Relaxed crystal structures

PbSnO4 (Cmmm), relaxed in HSE06:
{"group": "Cmmm", "cell": {"a": 6.866, "b": 6.899, "c": 3.27}, "sites": [["Pb", "2a", 0, 0, 0], ["Sn", "2c", 0.5, 0, 0.5], ["O", "4h", 0.2006, 0, 0.5], ["O", "4i", 0, 0.3138, 0]]}

Sn3GeO8 (Immm), relaxed in HSE06:
{"group": "Immm", "cell": {"a": 6.215, "b": 6.604, "c": 6.622}, "sites": [["Sn", "2a", 0, 0, 0], ["Sn", "4f", 0.2494, 0.5, 0], ["Ge", "2b", 0, 0.5, 0.5], ["O", "4g", 0, 0.3029, 0], ["O", "4h", 0, 0.2024, 0.5], ["O", "8m", 0.2673, 0, 0.1872]]}

ZrSn2O6 (P-31m), relaxed in HSE06:
{"group": "P-31m", "cell": {"a": 5.251, "c": 4.575}, "sites": [["Zr", "1a", 0, 0, 0], ["Sn", "2d", "1/3", "2/3", 0.5], ["O", "6k", 0.3353, 0, 0.2603]]}

CdSnTeO6 (P312), relaxed in HSE06:
{"group": "P312", "cell": {"a": 5.271, "c": 4.848}, "sites": [["Cd", "1a", 0, 0, 0], ["Sn", "1d", "1/3", "2/3", 0.5], ["Te", "1f", "2/3", "1/3", 0.5], ["O", "6l", 0.3745, 0.0188, 0.7205]]}

CeSn3O8 (Immm), relaxed in HSE06:
{"group": "Immm", "cell": {"a": 6.583, "b": 6.916, "c": 6.806}, "sites": [["Ce", "2a", 0, 0, 0], ["Sn", "2b", 0, 0.5, 0.5], ["Sn", "4f", 0.2476, 0.5, 0], ["O", "4g", 0, 0.3138, 0], ["O", "4h", 0, 0.1895, 0.5], ["O", "8m", 0.2681, 0, 0.1997]]}
